Relaxed surfaces of PIn4Ag27 (Pm-3m)

Miller indices refer to the conventional cell with roughly a = 8.3 Å. A slab's termination, or an adsorbate's site, needn't be the most stable one. Unless it was free, the lattice is the bulk crystal's, which may come from another functional.

A (111) slab (54 Ag, 8 In and 2 P atoms), relaxed in RPBE with the first 32 atoms held:
64
Lattice="12.0122 0 0 6.0061 10.4029 0 0 0 21.7743" pbc="T T F"
In 6.006 3.468 5.815
In 12.012 3.464 5.763
In 9.006 8.671 5.763
In 15.019 8.671 5.763
Ag 1.499 0.865 5.982
Ag 4.51 0.862 5.979
Ag 7.502 0.862 5.979
Ag 10.513 0.865 5.982
Ag 3.001 3.475 5.979
Ag 9.011 3.475 5.979
Ag 4.497 6.066 5.979
Ag 7.515 6.066 5.979
Ag 10.512 6.069 6
Ag 13.513 6.069 6
Ag 6.006 8.672 5.982
Ag 12.012 8.668 6
Ag 3.003 1.734 8.416
Ag 6.006 1.73 8.42
Ag 9.009 1.734 8.416
Ag 12.012 1.737 8.411
Ag 4.502 4.336 8.42
Ag 7.511 4.336 8.42
Ag 10.519 4.349 8.416
Ag 13.505 4.349 8.416
Ag 6.006 6.935 8.416
Ag 9.026 6.935 8.416
P 12.012 6.935 8.416
Ag 14.999 6.935 8.416
Ag 7.511 9.534 8.411
Ag 10.519 9.522 8.416
Ag 13.505 9.522 8.416
Ag 16.514 9.534 8.411
Ag 10.508 2.61 10.849
Ag 13.517 2.61 10.849
Ag 12.012 5.217 10.849
Ag 7.515 7.795 10.849
Ag 10.524 7.794 10.849
Ag 13.5 7.794 10.849
Ag 16.51 7.795 10.849
Ag 9.019 10.4 10.849
Ag 15.006 10.4 10.849
In 0 0 10.879
Ag 4.507 2.602 10.859
Ag 7.505 2.602 10.859
Ag 6.006 5.199 10.859
In 9.025 5.211 10.922
In 14.999 5.211 10.922
In 12.012 10.384 10.922
P 6.006 3.468 13.009
Ag 1.518 0.876 13.32
Ag 4.5 0.884 13.349
Ag 7.513 0.884 13.349
Ag 10.494 0.876 13.32
Ag 3.016 3.455 13.349
Ag 8.997 3.455 13.349
Ag 12.012 3.47 13.296
Ag 4.522 6.064 13.349
Ag 7.49 6.064 13.349
Ag 6.006 8.65 13.32
Ag 9.011 8.668 13.296
Ag 15.013 8.668 13.296
Ag 10.531 6.08 13.359
Ag 13.493 6.08 13.359
Ag 12.012 8.646 13.359

A (111) slab with H added as an adsorbate (54 Ag, 1 H, 8 In and 2 P atoms), relaxed in RPBE with the first 32 atoms held:
65
Lattice="12.0122 0 0 6.0061 10.4029 0 0 0 21.7743" pbc="T T F"
In 6.006 3.468 5.815
In 12.012 3.464 5.763
In 9.006 8.671 5.763
In 15.019 8.671 5.763
Ag 1.499 0.865 5.982
Ag 4.51 0.862 5.979
Ag 7.502 0.862 5.979
Ag 10.513 0.865 5.982
Ag 3.001 3.475 5.979
Ag 9.011 3.475 5.979
Ag 4.497 6.066 5.979
Ag 7.515 6.066 5.979
Ag 10.512 6.069 6
Ag 13.513 6.069 6
Ag 6.006 8.672 5.982
Ag 12.012 8.668 6
Ag 3.003 1.734 8.416
Ag 6.006 1.73 8.42
Ag 9.009 1.734 8.416
Ag 12.012 1.737 8.411
Ag 4.502 4.336 8.42
Ag 7.511 4.336 8.42
Ag 10.519 4.349 8.416
Ag 13.505 4.349 8.416
Ag 6.006 6.935 8.416
Ag 9.026 6.935 8.416
P 12.012 6.935 8.416
Ag 14.999 6.935 8.416
Ag 7.511 9.534 8.411
Ag 10.519 9.522 8.416
Ag 13.505 9.522 8.416
Ag 16.514 9.534 8.411
Ag 3.013 0.002 10.842
Ag 8.999 0.002 10.842
Ag 1.508 2.608 10.842
Ag 10.504 2.608 10.842
Ag 12.012 5.216 10.825
Ag 4.501 7.793 10.842
Ag 7.511 7.793 10.842
Ag 10.523 7.795 10.825
Ag 13.502 7.795 10.825
In 0 0 10.876
Ag 4.506 2.602 10.863
Ag 7.506 2.602 10.863
Ag 6.006 5.2 10.863
In 9.048 5.224 10.952
In 14.977 5.224 10.952
In 12.012 10.358 10.952
P 6.006 3.468 13.001
Ag 1.52 0.878 13.32
Ag 10.492 0.878 13.32
Ag 12.012 3.436 13.267
Ag 6.006 8.647 13.32
Ag 8.982 8.685 13.267
Ag 15.042 8.685 13.267
Ag 4.502 0.886 13.358
Ag 7.51 0.886 13.358
Ag 3.019 3.456 13.358
Ag 8.994 3.456 13.358
Ag 4.523 6.061 13.358
Ag 7.49 6.061 13.358
Ag 10.498 6.061 13.408
Ag 13.526 6.061 13.408
Ag 12.012 8.684 13.408
H 12.012 6.935 14.229

A (111) slab with H added as an adsorbate (54 Ag, 1 H, 8 In and 2 P atoms), relaxed in RPBE with the first 32 atoms held:
65
Lattice="12.0122 0 0 6.0061 10.4029 0 0 0 21.7743" pbc="T T F"
In 6.006 3.468 5.815
In 12.012 3.464 5.763
In 9.006 8.671 5.763
In 15.019 8.671 5.763
Ag 1.499 0.865 5.982
Ag 4.51 0.862 5.979
Ag 7.502 0.862 5.979
Ag 10.513 0.865 5.982
Ag 3.001 3.475 5.979
Ag 9.011 3.475 5.979
Ag 4.497 6.066 5.979
Ag 7.515 6.066 5.979
Ag 10.512 6.069 6
Ag 13.513 6.069 6
Ag 6.006 8.672 5.982
Ag 12.012 8.668 6
Ag 3.003 1.734 8.416
Ag 6.006 1.73 8.42
Ag 9.009 1.734 8.416
Ag 12.012 1.737 8.411
Ag 4.502 4.336 8.42
Ag 7.511 4.336 8.42
Ag 10.519 4.349 8.416
Ag 13.505 4.349 8.416
Ag 6.006 6.935 8.416
Ag 9.026 6.935 8.416
P 12.012 6.935 8.416
Ag 14.999 6.935 8.416
Ag 7.511 9.534 8.411
Ag 10.519 9.522 8.416
Ag 13.505 9.522 8.416
Ag 16.514 9.534 8.411
Ag 4.486 2.59 10.781
Ag 13.486 2.605 10.827
Ag 13.481 7.783 10.822
Ag 16.5 7.778 10.849
Ag 9 10.377 10.827
Ag 14.986 10.401 10.849
Ag 7.506 2.623 10.944
Ag 10.467 2.619 10.878
Ag 6.025 5.189 10.944
In 9.011 5.203 10.863
Ag 11.97 5.211 10.903
In 14.993 5.204 10.911
Ag 7.502 7.755 10.878
Ag 10.499 7.761 10.903
In 12.003 10.382 10.911
In 18.003 10.394 10.863
P 5.658 3.267 13.02
Ag 1.484 0.857 13.305
Ag 4.49 0.867 13.345
Ag 10.473 0.865 13.297
Ag 12.073 3.436 13.291
Ag 2.995 3.455 13.345
Ag 13.471 6.076 13.341
Ag 5.985 8.637 13.297
Ag 11.997 8.629 13.341
Ag 9.012 8.738 13.291
Ag 14.992 8.655 13.287
Ag 7.504 0.898 13.353
Ag 9.072 3.449 13.437
Ag 4.529 6.049 13.353
Ag 7.523 6.132 13.437
Ag 10.516 6.071 13.452
H 8.953 5.169 14.285

A (111) slab with H added as an adsorbate (54 Ag, 1 H, 8 In and 2 P atoms), relaxed in RPBE with the first 32 atoms held:
65
Lattice="12.0122 0 0 6.0061 10.4029 0 0 0 21.7743" pbc="T T F"
In 6.006 3.468 5.815
In 12.012 3.464 5.763
In 9.006 8.671 5.763
In 15.019 8.671 5.763
Ag 1.499 0.865 5.982
Ag 4.51 0.862 5.979
Ag 7.502 0.862 5.979
Ag 10.513 0.865 5.982
Ag 3.001 3.475 5.979
Ag 9.011 3.475 5.979
Ag 4.497 6.066 5.979
Ag 7.515 6.066 5.979
Ag 10.512 6.069 6
Ag 13.513 6.069 6
Ag 6.006 8.672 5.982
Ag 12.012 8.668 6
Ag 3.003 1.734 8.416
Ag 6.006 1.73 8.42
Ag 9.009 1.734 8.416
Ag 12.012 1.737 8.411
Ag 4.502 4.336 8.42
Ag 7.511 4.336 8.42
Ag 10.519 4.349 8.416
Ag 13.505 4.349 8.416
Ag 6.006 6.935 8.416
Ag 9.026 6.935 8.416
P 12.012 6.935 8.416
Ag 14.999 6.935 8.416
Ag 7.511 9.534 8.411
Ag 10.519 9.522 8.416
Ag 13.505 9.522 8.416
Ag 16.514 9.534 8.411
Ag 3.004 0.01 10.825
Ag 1.511 2.597 10.825
Ag 7.519 2.63 10.813
Ag 6.037 5.197 10.813
Ag 12.038 5.218 10.825
Ag 10.538 7.816 10.825
Ag 13.51 7.8 10.838
Ag 8.968 0.019 10.888
Ag 4.542 2.622 10.901
Ag 10.495 2.62 10.875
In 9.007 5.2 10.928
Ag 4.501 7.757 10.888
Ag 7.517 7.779 10.875
In 17.991 10.387 10.876
In 6.024 0.058 10.964
In 3.062 5.188 10.964
Ag 1.441 0.832 13.31
Ag 4.371 0.82 13.331
Ag 10.439 0.876 13.305
Ag 2.895 3.375 13.331
Ag 11.995 3.477 13.267
Ag 10.63 6.137 13.311
Ag 13.571 6.087 13.334
Ag 5.979 8.602 13.305
Ag 9.009 8.649 13.267
Ag 12.057 8.709 13.334
Ag 15.018 8.67 13.26
Ag 7.282 1.26 13.426
Ag 9.085 3.521 13.437
Ag 4.732 5.676 13.426
Ag 7.592 6.108 13.437
P 6.654 3.842 14.274
H 6.837 3.947 15.697

A (111) slab with Cl added as an adsorbate (54 Ag, 1 Cl, 8 In and 2 P atoms), relaxed in RPBE with the first 32 atoms held:
65
Lattice="12.0122 0 0 6.0061 10.4029 0 0 0 21.7743" pbc="T T F"
In 6.006 3.468 5.815
In 12.012 3.464 5.763
In 9.006 8.671 5.763
In 15.019 8.671 5.763
Ag 1.499 0.865 5.982
Ag 4.51 0.862 5.979
Ag 7.502 0.862 5.979
Ag 10.513 0.865 5.982
Ag 3.001 3.475 5.979
Ag 9.011 3.475 5.979
Ag 4.497 6.066 5.979
Ag 7.515 6.066 5.979
Ag 10.512 6.069 6
Ag 13.513 6.069 6
Ag 6.006 8.672 5.982
Ag 12.012 8.668 6
Ag 3.003 1.734 8.416
Ag 6.006 1.73 8.42
Ag 9.009 1.734 8.416
Ag 12.012 1.737 8.411
Ag 4.502 4.336 8.42
Ag 7.511 4.336 8.42
Ag 10.519 4.349 8.416
Ag 13.505 4.349 8.416
Ag 6.006 6.935 8.416
Ag 9.026 6.935 8.416
P 12.012 6.935 8.416
Ag 14.999 6.935 8.416
Ag 7.511 9.534 8.411
Ag 10.519 9.522 8.416
Ag 13.505 9.522 8.416
Ag 16.514 9.534 8.411
Ag 4.475 2.584 10.769
Ag 13.485 2.607 10.818
Ag 13.489 7.788 10.83
Ag 16.5 7.779 10.846
Ag 9 10.375 10.818
Ag 14.987 10.399 10.846
In 18.011 10.399 10.844
Ag 10.466 2.618 10.879
In 9.009 5.202 10.917
Ag 11.982 5.215 10.892
In 14.992 5.204 10.901
Ag 7.501 7.755 10.879
Ag 10.507 7.769 10.892
In 12.002 10.381 10.901
Ag 7.496 2.617 10.951
Ag 6.014 5.183 10.951
P 5.612 3.24 12.997
Ag 10.501 0.834 13.287
Ag 1.498 0.865 13.307
Ag 12.093 3.445 13.273
Ag 13.518 6.083 13.349
Ag 5.973 8.677 13.287
Ag 12.028 8.665 13.349
Ag 15.001 8.661 13.297
Ag 9.03 8.751 13.273
Ag 4.494 0.866 13.351
Ag 7.51 0.861 13.352
Ag 9.094 3.372 13.382
Ag 2.996 3.459 13.351
Ag 4.501 6.074 13.352
Ag 10.592 6.116 13.394
Ag 7.467 6.189 13.382
Cl 8.87 5.121 15.345

A (111) slab with Cl added as an adsorbate (54 Ag, 1 Cl, 8 In and 2 P atoms), relaxed in RPBE with the first 32 atoms held:
65
Lattice="12.0122 0 0 6.0061 10.4029 0 0 0 21.7743" pbc="T T F"
In 6.006 3.468 5.815
In 12.012 3.464 5.763
In 9.006 8.671 5.763
In 15.019 8.671 5.763
Ag 1.499 0.865 5.982
Ag 4.51 0.862 5.979
Ag 7.502 0.862 5.979
Ag 10.513 0.865 5.982
Ag 3.001 3.475 5.979
Ag 9.011 3.475 5.979
Ag 4.497 6.066 5.979
Ag 7.515 6.066 5.979
Ag 10.512 6.069 6
Ag 13.513 6.069 6
Ag 6.006 8.672 5.982
Ag 12.012 8.668 6
Ag 3.003 1.734 8.416
Ag 6.006 1.73 8.42
Ag 9.009 1.734 8.416
Ag 12.012 1.737 8.411
Ag 4.502 4.336 8.42
Ag 7.511 4.336 8.42
Ag 10.519 4.349 8.416
Ag 13.505 4.349 8.416
Ag 6.006 6.935 8.416
Ag 9.026 6.935 8.416
P 12.012 6.935 8.416
Ag 14.999 6.935 8.416
Ag 7.511 9.534 8.411
Ag 10.519 9.522 8.416
Ag 13.505 9.522 8.416
Ag 16.514 9.534 8.411
Ag 7.528 2.598 10.817
Ag 10.533 2.612 10.828
Ag 6.014 5.221 10.817
Ag 12.033 5.225 10.836
Ag 7.529 7.816 10.828
Ag 10.542 7.809 10.836
Ag 13.508 7.799 10.839
Ag 16.511 7.803 10.839
Ag 15.013 10.397 10.839
In 0.027 0.016 10.898
Ag 3.03 0.034 10.867
Ag 1.544 2.608 10.867
In 9.039 5.219 10.902
In 5.989 0.005 10.958
Ag 4.527 2.614 10.967
In 2.999 5.184 10.958
P 6.524 3.767 12.984
Ag 1.44 0.832 13.33
Ag 7.558 0.887 13.334
Ag 10.495 0.887 13.32
Ag 11.96 3.511 13.253
Ag 4.547 6.102 13.334
Ag 10.583 6.11 13.342
Ag 6.015 8.646 13.32
Ag 9.021 8.602 13.253
Ag 15.039 8.683 13.288
Ag 4.569 0.789 13.38
Ag 9.071 3.468 13.373
Ag 2.968 3.563 13.38
Ag 7.539 6.122 13.373
Ag 13.52 6.124 13.367
Ag 12.063 8.647 13.367
Cl 3.028 1.748 15.323

A (111) slab with Cl added as an adsorbate (54 Ag, 1 Cl, 8 In and 2 P atoms), relaxed in RPBE with the first 32 atoms held:
65
Lattice="12.0122 0 0 6.0061 10.4029 0 0 0 21.7743" pbc="T T F"
In 6.006 3.468 5.815
In 12.012 3.464 5.763
In 9.006 8.671 5.763
In 15.019 8.671 5.763
Ag 1.499 0.865 5.982
Ag 4.51 0.862 5.979
Ag 7.502 0.862 5.979
Ag 10.513 0.865 5.982
Ag 3.001 3.475 5.979
Ag 9.011 3.475 5.979
Ag 4.497 6.066 5.979
Ag 7.515 6.066 5.979
Ag 10.512 6.069 6
Ag 13.513 6.069 6
Ag 6.006 8.672 5.982
Ag 12.012 8.668 6
Ag 3.003 1.734 8.416
Ag 6.006 1.73 8.42
Ag 9.009 1.734 8.416
Ag 12.012 1.737 8.411
Ag 4.502 4.336 8.42
Ag 7.511 4.336 8.42
Ag 10.519 4.349 8.416
Ag 13.505 4.349 8.416
Ag 6.006 6.935 8.416
Ag 9.026 6.935 8.416
P 12.012 6.935 8.416
Ag 14.999 6.935 8.416
Ag 7.511 9.534 8.411
Ag 10.519 9.522 8.416
Ag 13.505 9.522 8.416
Ag 16.514 9.534 8.411
Ag 4.491 2.593 10.795
Ag 13.484 2.597 10.832
Ag 11.999 5.209 10.824
Ag 10.51 7.787 10.824
Ag 8.991 10.379 10.832
Ag 7.5 2.629 10.86
Ag 10.485 2.578 10.872
Ag 6.026 5.181 10.86
In 9.032 5.215 10.901
In 14.996 5.193 10.906
Ag 7.475 7.791 10.872
Ag 13.505 7.797 10.881
Ag 16.494 7.769 10.896
In 11.996 10.39 10.906
Ag 14.975 10.399 10.896
In 17.969 10.374 10.88
P 5.581 3.222 13.089
Ag 1.486 0.858 13.273
Ag 7.401 1.029 13.314
Ag 10.439 0.95 13.335
Ag 9.049 3.513 13.326
Ag 12.031 3.475 13.284
Ag 4.591 5.895 13.314
Ag 13.469 6.044 13.334
Ag 7.567 6.08 13.326
Ag 6.042 8.565 13.335
Ag 11.969 8.642 13.334
Ag 14.906 8.606 13.308
Ag 9.025 8.681 13.284
Ag 4.434 0.838 13.375
Ag 2.943 3.421 13.375
Ag 10.533 6.081 13.362
Cl 16.464 9.505 15.311

A (111) slab (54 Ag, 8 In and 2 P atoms), relaxed in RPBE with the first 32 atoms held:
64
Lattice="12.0122 0 0 6.0061 10.4029 0 0 0 21.7743" pbc="T T F"
In 6.006 3.468 5.815
In 12.012 3.464 5.763
In 9.006 8.671 5.763
In 15.019 8.671 5.763
Ag 1.499 0.865 5.982
Ag 4.51 0.862 5.979
Ag 7.502 0.862 5.979
Ag 10.513 0.865 5.982
Ag 3.001 3.475 5.979
Ag 9.011 3.475 5.979
Ag 4.497 6.066 5.979
Ag 7.515 6.066 5.979
Ag 10.512 6.069 6
Ag 13.513 6.069 6
Ag 6.006 8.672 5.982
Ag 12.012 8.668 6
Ag 3.003 1.734 8.416
Ag 6.006 1.73 8.42
Ag 9.009 1.734 8.416
Ag 12.012 1.737 8.411
Ag 4.502 4.336 8.42
Ag 7.511 4.336 8.42
Ag 10.519 4.349 8.416
Ag 13.505 4.349 8.416
Ag 6.006 6.935 8.416
Ag 9.026 6.935 8.416
P 12.012 6.935 8.416
Ag 14.999 6.935 8.416
Ag 7.511 9.534 8.411
Ag 10.519 9.522 8.416
Ag 13.505 9.522 8.416
Ag 16.514 9.534 8.411
Ag 3.024 0.017 10.843
Ag 9.011 0 10.847
Ag 1.527 2.61 10.843
Ag 7.52 2.61 10.843
Ag 10.532 2.62 10.849
Ag 6.02 5.208 10.843
Ag 4.506 7.804 10.847
Ag 7.535 7.811 10.849
In 0.012 0.007 10.876
In 6.012 0.004 10.93
Ag 4.524 2.612 10.914
In 3.01 5.205 10.93
In 9.046 5.223 10.91
Ag 12.037 5.22 10.854
Ag 10.54 7.814 10.854
Ag 13.505 7.797 10.851
P 6.53 3.77 13.059
Ag 4.472 0.844 13.345
Ag 1.523 0.879 13.324
Ag 7.528 0.908 13.342
Ag 10.521 0.884 13.324
Ag 2.967 3.451 13.345
Ag 12.012 3.484 13.309
Ag 4.55 6.066 13.342
Ag 10.6 6.12 13.347
Ag 6.026 8.669 13.324
Ag 9.024 8.661 13.309
Ag 15.041 8.684 13.295
Ag 9.093 3.476 13.392
Ag 7.557 6.137 13.392
Ag 13.545 6.101 13.371
Ag 12.056 8.68 13.371
